Relaxed structures from a DFT study of these cases:
- a full inhibitor layer of ethanethiol (bound by EtSH + OH* → C2H5S* + H2O) on amorphous HfO2 with 6.7 OH per nm²
- an inhibitor layer of ethanethiol (bound by EtSH + OH* → C2H5S* + H2O) on amorphous HfO2 with 6.7 OH per nm²

They can include metastable forms and reference structures, such as a clean host or a free molecule. Learned potentials proposed many of the starting structures, and made any amorphous part.

A slab (C6H26Hf28O60S3), relaxed in r2SCAN+rVV10 with the first 49 atoms held:
123
Lattice="11.0452 0 0 -0.3012 10.8186 0 0 0 30" pbc="T T F"
H 3.936 6.808 6
O 4.147 7.473 6.655
H 0.503 1.544 7.021
H 2.618 3.776 7.005
O 1.034 0.885 7.479
O 1.971 3.436 7.627
H 6.892 8.544 7.691
O 1.544 9.102 7.87
O 9.528 8.735 8.066
Hf 3.057 7.979 8.209
H 4.377 10.627 8.22
O 2.018 6.307 8.3
O 4.565 9.685 8.312
O 6.901 8.257 8.61
Hf -0.088 9.996 8.559
O 10.165 4.413 8.75
Hf 2.333 1.742 8.914
O 4.261 1.958 8.916
Hf 1.026 4.792 8.981
H 6.879 6.044 8.958
O 9.872 0.572 9.287
O 6.962 5.309 9.578
O 7.571 2.533 9.751
Hf 8.725 8.243 9.782
O 1.72 0.124 9.932
Hf 5.617 9.168 10.042
O 1.548 3.061 10.13
Hf 8.717 4.309 10.109
O 3.958 7.954 10.117
Hf 5.618 2.347 10.356
O 9.403 6.454 10.389
O 10.53 9.066 10.431
O 5.564 0.263 10.567
Hf 8.797 1.012 10.78
O 7.66 9.826 10.836
O 0.983 5.385 10.872
O 5.046 4.194 10.951
O 6.887 7.56 10.973
O 9.74 2.813 11.216
Hf 6.206 5.764 11.69
O 1.466 8.172 11.661
Hf 0.733 10.249 11.7
Hf -0.152 6.857 11.828
Hf 0.517 3.438 11.92
O 7.726 4.499 11.956
O 4.279 2.079 12.061
O 6.846 1.814 12.203
Hf 3.387 7.977 12.179
O 5.192 9.052 12.168
O 9.97 0.188 12.259
O 1.006 1.501 12.36
O 4.185 6.154 12.365
O 10.283 5.033 12.614
O 2.802 10.187 12.588
Hf 5.129 0.316 12.681
Hf 7.384 8.718 12.733
Hf 4.027 3.96 12.807
O 9.402 8.123 12.797
O 2.042 4.131 13.184
O 6.861 6.856 13.381
O 6.66 10.45 13.535
Hf 7.388 3.183 13.595
O 5.779 4.395 13.624
O 0.426 9.894 13.714
O 0.385 6.851 13.917
Hf 10.779 1.072 13.994
O 8.842 1.793 14.276
O -0.023 3.144 14.269
O 3.03 8.071 14.258
O 3.792 2.766 14.532
O 4.421 0.16 14.643
Hf 10.276 5.125 14.599
Hf 10.129 8.604 14.746
Hf 2.225 10.092 14.743
O 8.283 4.728 14.822
O 7.894 8.708 14.91
O 6.47 1.93 15.049
H 4.829 7.585 15.045
O 1.576 1.165 15.06
Hf 1.938 3.322 15.148
Hf 7.88 0.251 15.15
Hf 7.473 6.652 15.262
O 9.577 10.533 15.348
O 3.305 5.218 15.405
Hf 1.886 6.826 15.413
O 9.49 6.83 15.624
O 5.432 7.182 15.694
O 0.91 8.592 15.837
O 0.824 5.032 15.858
Hf 4.633 1.712 16.001
H 6.311 3.601 16.575
O 5.371 3.616 16.795
Hf 4.604 5.604 16.823
O 2.881 2.69 16.943
O 6.771 5.889 17.116
O 3.072 7.106 17.131
S 3.098 10.425 17.22
S 6.744 0.439 17.411
H 1.132 0.344 17.492
H 3.179 8.019 17.455
H 5.789 8.945 17.522
H 3.04 3.269 17.718
H 7.276 5.305 17.687
H 8.3 8.912 17.764
C 1.9 0.018 18.194
C 6.298 9.614 18.217
H 0.871 8.814 18.383
C 7.65 9.063 18.63
H 2.166 0.872 18.818
C 1.136 9.655 19.025
S 3.95 4.846 19.123
H 1.947 6.186 19.134
H 7.52 8.098 19.126
H 5.646 9.76 19.078
H 8.162 9.741 19.314
H 0.253 9.934 19.607
H 1.912 9.332 19.722
C 2.69 5.935 19.889
H 3.183 6.861 20.19
H 1.558 4.324 20.779
C 2.053 5.248 21.083
H 1.306 5.902 21.541
H 2.797 4.997 21.839
